Relaxed structures from a DFT study of a free-standing (110) film of 10 cation layers cut from monoclinic (P21/c) HfO2; bare

They can include metastable forms, forms that only their symmetry keeps from distorting, and reference structures, such as a clean host or a free molecule. Many lattices were held, and may come from another functional. Learned potentials proposed many of the starting structures, and made any amorphous part.

A film (20 Hf and 40 O atoms), relaxed in r2SCAN+rVV10:
60
Lattice="5.2489 0 0 -0.8223 7.2154 0 0 0 30.5" pbc="T T F"
O 0.513 1.99 7.046
O 3.263 2.104 6.983
O 2.1 6.388 7.117
Hf 4.597 3.671 7.363
O -0.567 5.742 7.356
Hf 4.472 0.372 7.493
O 1.025 4 8.444
Hf 1.953 2.182 8.606
Hf 1.106 6.019 8.767
O 3.633 3.504 9.022
O 0.67 0.48 9.085
O 3.317 0.56 9.2
O 2.318 5.578 10.502
O -0.312 5.48 10.588
O 1.915 2.651 10.671
Hf 4.571 0.03 10.835
Hf 3.641 3.855 11.038
O 4.536 2.037 11.296
O 1.07 0.318 11.977
Hf 1.093 5.712 12.277
Hf 1.036 2.302 12.469
O 2.871 6.861 12.614
O -0.195 4.065 12.721
O 2.426 4.011 12.772
O 2.319 1.837 14.123
O 4.941 1.765 14.184
O 1.046 6.19 14.278
Hf 3.723 3.535 14.418
Hf 3.643 0.125 14.605
O 3.669 5.513 14.939
O 0.246 3.812 15.562
Hf 1.095 1.986 15.895
Hf 0.193 5.79 16.082
O 2.87 3.135 16.222
O 5.047 0.345 16.316
O 2.42 0.273 16.377
O 1.49 5.314 17.728
O 4.111 5.26 17.779
O 1.045 2.465 17.886
Hf 2.88 7.023 18.031
Hf 2.824 3.613 18.223
O 3.669 1.791 18.524
O 0.203 0.072 19.204
Hf 0.276 5.469 19.462
Hf 0.169 2.078 19.665
O 2.003 6.673 19.829
O 4.23 3.843 19.912
O 1.601 3.746 19.998
O 1.424 1.547 21.3
O 4.072 1.627 21.415
O 0.285 5.819 21.478
Hf 2.813 3.303 21.732
Hf 1.966 7.14 21.894
O 2.894 5.321 22.057
Hf 0.27 1.735 23.008
O 4.487 3.58 23.143
Hf 4.571 5.65 23.137
O 1.819 2.934 23.383
O 1.479 0.002 23.517
O 4.229 0.116 23.454
